Relaxed structures: P-62m CaP(10-10) on Fd-3m Si(100)

2 cells of CaP(10-10) on 6 of Si(100), with [1-210] along [011]; the film is strained by +1.0% and +0.7% in the plane and −0.4% along its normal. The learned potential PET-MAD placed the film on the substrate, for up to three pairs of terminations. DFT then relaxed up to 6 Å on each side of the interface, with the rest of the substrate held and the rest of the film rigid, and the same atoms of each slab alone.

The interface (48 Ca, 12 H, 48 P and 102 Si atoms), relaxed in r2SCAN+rVV10:
210
Lattice="7.6806 0 0 0 11.5209 0 0 0 64" pbc="T T F"
H 1.923 1.66 7.468
H 5.763 1.66 7.468
H 1.923 5.5 7.468
H 5.763 5.5 7.468
H 1.923 9.34 7.468
H 5.763 9.34 7.468
H 1.915 3.691 8.618
H 5.755 3.691 8.618
H 1.915 7.531 8.618
H 5.755 7.531 8.618
H 1.915 11.371 8.618
H 5.755 11.371 8.618
Si 1.92 2.223 8.842
Si 5.76 2.223 8.842
Si 1.92 6.063 8.842
Si 5.76 6.063 8.842
Si 1.92 9.904 8.842
Si 5.76 9.904 8.842
Si 3.839 1.896 10.133
Si 7.679 1.896 10.133
Si 3.839 5.736 10.133
Si 7.679 5.736 10.133
Si 3.839 9.576 10.133
Si 7.679 9.576 10.133
Si 0 3.818 11.49
Si 3.841 3.818 11.49
Si 0 7.658 11.49
Si 3.841 7.658 11.49
Si 0 11.498 11.49
Si 3.841 11.498 11.49
Si 1.92 0.002 12.846
Si 5.76 0.002 12.846
Si 1.92 3.842 12.846
Si 5.76 3.842 12.846
Si 1.92 7.683 12.846
Si 5.76 7.683 12.846
Si 1.92 1.92 14.2
Si 5.76 1.92 14.2
Si 1.92 5.76 14.2
Si 5.76 5.76 14.2
Si 1.92 9.601 14.2
Si 5.76 9.601 14.2
Si 0 1.92 15.558
Si 3.84 1.92 15.558
Si 0 5.76 15.558
Si 3.84 5.76 15.558
Si 0 9.601 15.558
Si 3.84 9.601 15.558
Si 0 0 16.916
Si 3.84 0 16.916
Si 0 3.84 16.916
Si 3.84 3.84 16.916
Si 0 7.681 16.916
Si 3.84 7.681 16.916
Si 1.92 0 18.273
Si 5.76 0 18.273
Si 1.92 3.84 18.273
Si 5.76 3.84 18.273
Si 1.92 7.681 18.273
Si 5.76 7.681 18.273
Si 1.92 1.92 19.631
Si 5.76 1.92 19.631
Si 1.92 5.76 19.631
Si 5.76 5.76 19.631
Si 1.92 9.601 19.631
Si 5.76 9.601 19.631
Si 0 1.92 20.989
Si 3.84 1.92 20.989
Si 0 5.76 20.989
Si 3.84 5.76 20.989
Si 0 9.601 20.989
Si 3.84 9.601 20.989
Si 0 0 22.347
Si 3.84 0 22.347
Si 0 3.84 22.347
Si 3.84 3.84 22.347
Si 0 7.681 22.347
Si 3.84 7.681 22.347
Si 1.92 0 23.704
Si 5.76 0 23.704
Si 1.92 3.84 23.704
Si 5.76 3.84 23.704
Si 1.92 7.681 23.704
Si 5.76 7.681 23.704
Si 1.92 1.92 25.062
Si 5.76 1.92 25.062
Si 1.92 5.76 25.062
Si 5.76 5.76 25.062
Si 1.92 9.601 25.062
Si 5.76 9.601 25.062
Si 3.825 1.894 26.39
Si 3.849 5.697 26.402
Si 7.671 5.834 26.412
Si 0.005 9.564 26.441
Si 3.84 9.666 26.416
Si 0.006 1.914 26.483
Si 3.878 7.678 27.616
Si 7.664 3.943 27.744
Si 3.815 0.062 27.845
Si 3.843 3.754 27.775
Si 0.013 11.442 27.834
Si 7.659 7.687 27.892
Si 2.053 7.666 29.047
Si 5.77 3.793 29.132
Si 1.901 3.886 29.109
Si 5.627 7.68 29.156
Si 5.756 11.509 29.19
Si 1.907 11.498 29.294
Si 2.69 5.791 30.327
Si 1.206 2.025 30.372
Si 5.142 5.702 30.397
Si 2.641 9.474 30.44
Si 6.456 1.906 30.467
Si 5.091 9.601 30.492
Ca 7.082 4.385 32.3
P 1.866 6.316 32.408
Ca 7.261 10.37 32.403
P 1.897 2.512 32.48
P 1.938 8.617 32.496
Ca 4.608 7.479 32.642
Ca 4.52 1.433 32.665
P 1.947 0.354 32.977
Ca 3.031 4.479 34.565
P 5.702 3.36 34.663
P 5.762 5.611 34.678
Ca 0.412 7.361 34.682
P 5.816 9.101 34.741
P 5.766 11.335 34.739
Ca 0.344 1.588 34.82
Ca 3.083 10.223 34.836
Ca 4.548 1.605 36.716
Ca 4.576 7.334 36.712
P 1.916 6.177 36.844
P 1.918 2.769 36.869
P 1.916 8.478 36.88
P 1.918 0.457 36.974
Ca 7.115 4.484 37.036
Ca 7.154 10.228 37.077
Ca 3.285 4.476 38.917
Ca 3.285 10.236 38.917
P 5.759 0.441 39.077
P 5.745 2.75 39.078
P 5.759 6.201 39.077
P 5.745 8.51 39.078
Ca 0.718 1.601 39.247
Ca 0.718 7.361 39.247
Ca 4.274 1.581 41.269
P 1.932 3.346 41.27
Ca 6.849 4.472 41.27
P 1.886 5.599 41.27
Ca 4.274 7.342 41.269
P 1.932 9.107 41.27
Ca 6.849 10.233 41.27
P 1.886 11.36 41.27
Ca 0.718 1.6 43.294
Ca 0.718 7.36 43.294
P 5.759 0.442 43.463
P 5.744 2.751 43.459
P 5.759 6.202 43.463
P 5.744 8.512 43.459
Ca 3.284 4.477 43.621
Ca 3.284 10.237 43.621
Ca 7.125 4.476 45.492
Ca 7.125 10.236 45.492
P 1.919 0.441 45.652
P 1.904 2.75 45.653
P 1.919 6.201 45.652
P 1.904 8.51 45.653
Ca 4.559 1.601 45.821
Ca 4.559 7.361 45.821
Ca 0.434 1.581 47.844
P 5.773 3.346 47.844
Ca 3.008 4.472 47.845
P 5.726 5.599 47.844
Ca 0.434 7.342 47.844
P 5.773 9.107 47.844
Ca 3.008 10.233 47.845
P 5.726 11.36 47.844
Ca 4.558 1.6 49.868
Ca 4.558 7.36 49.868
P 1.919 0.442 50.038
P 1.904 2.751 50.034
P 1.919 6.202 50.038
P 1.904 8.512 50.034
Ca 7.124 4.477 50.196
Ca 7.124 10.237 50.196
Ca 3.285 4.476 52.067
Ca 3.285 10.236 52.067
P 5.759 0.441 52.226
P 5.745 2.75 52.227
P 5.759 6.201 52.226
P 5.745 8.51 52.227
Ca 0.701 1.597 52.374
Ca 0.701 7.357 52.374
Ca 4.238 1.595 54.352
Ca 6.805 4.476 54.428
Ca 4.238 7.355 54.352
Ca 6.805 10.237 54.428
P 1.877 3.345 54.477
P 1.882 5.608 54.481
P 1.877 9.105 54.477
P 1.882 11.368 54.481
Ca 0.509 1.596 56.297
Ca 0.509 7.357 56.297
P 5.697 0.481 56.533
P 5.695 2.697 56.543
P 5.697 6.241 56.533
P 5.695 8.457 56.543
Ca 3.604 4.47 56.563
Ca 3.604 10.231 56.563

The strained slab of P-62m CaP(10-10) alone (48 Ca and 48 P atoms), relaxed in r2SCAN+rVV10:
96
Lattice="7.6806 0 0 0 11.5209 0 0 0 38.4" pbc="T T F"
P 1.868 0.47 7.207
P 1.865 2.729 7.198
Ca 7.461 4.481 7.186
P 1.868 6.231 7.207
P 1.865 8.489 7.198
Ca 7.461 10.242 7.186
Ca 4.321 1.602 7.464
Ca 4.321 7.363 7.464
P 5.738 3.357 9.273
Ca 2.954 4.481 9.305
P 5.739 5.607 9.271
P 5.738 9.118 9.273
Ca 2.954 10.242 9.305
P 5.739 11.367 9.271
Ca 0.454 1.602 9.38
Ca 0.454 7.362 9.38
Ca 4.552 1.601 11.355
Ca 4.552 7.362 11.355
P 1.918 0.446 11.565
P 1.917 2.76 11.563
P 1.918 6.207 11.565
P 1.917 8.521 11.563
Ca 7.132 4.483 11.669
Ca 7.132 10.243 11.669
Ca 3.287 4.482 13.55
Ca 3.287 10.242 13.55
P 5.761 0.447 13.71
P 5.747 2.756 13.711
P 5.761 6.208 13.71
P 5.747 8.516 13.711
Ca 0.72 1.607 13.88
Ca 0.72 7.367 13.88
Ca 4.276 1.587 15.902
P 1.934 3.353 15.903
Ca 6.851 4.478 15.903
P 1.888 5.606 15.902
Ca 4.276 7.348 15.902
P 1.934 9.113 15.903
Ca 6.851 10.239 15.903
P 1.888 11.366 15.902
Ca 0.72 1.606 17.926
Ca 0.72 7.366 17.926
P 5.761 0.448 18.096
P 5.746 2.757 18.092
P 5.761 6.209 18.096
P 5.746 8.518 18.092
Ca 3.286 4.483 18.254
Ca 3.286 10.243 18.254
Ca 7.127 4.482 20.125
Ca 7.127 10.242 20.125
P 1.921 0.447 20.285
P 1.906 2.756 20.286
P 1.921 6.208 20.285
P 1.906 8.516 20.286
Ca 4.561 1.607 20.454
Ca 4.561 7.367 20.454
Ca 0.436 1.587 22.477
P 5.775 3.353 22.477
Ca 3.01 4.478 22.478
P 5.728 5.606 22.477
Ca 0.436 7.348 22.477
P 5.775 9.113 22.477
Ca 3.01 10.239 22.478
P 5.728 11.366 22.477
Ca 4.56 1.606 24.501
Ca 4.56 7.366 24.501
P 1.921 0.448 24.67
P 1.906 2.757 24.667
P 1.921 6.209 24.67
P 1.906 8.518 24.667
Ca 7.126 4.483 24.829
Ca 7.126 10.243 24.829
Ca 3.287 4.482 26.7
Ca 3.287 10.242 26.7
P 5.761 0.447 26.859
P 5.747 2.756 26.86
P 5.761 6.208 26.859
P 5.747 8.516 26.86
Ca 0.703 1.603 27.007
Ca 0.703 7.363 27.007
Ca 4.24 1.601 28.985
Ca 4.24 7.361 28.985
P 1.879 3.351 29.11
Ca 6.807 4.482 29.061
P 1.884 5.614 29.114
P 1.879 9.112 29.11
Ca 6.807 10.243 29.061
P 1.884 11.374 29.114
Ca 0.511 1.603 30.93
Ca 0.511 7.363 30.93
P 5.699 0.487 31.166
P 5.697 2.703 31.176
Ca 3.606 4.476 31.196
P 5.699 6.247 31.166
P 5.697 8.463 31.176
Ca 3.606 10.237 31.196
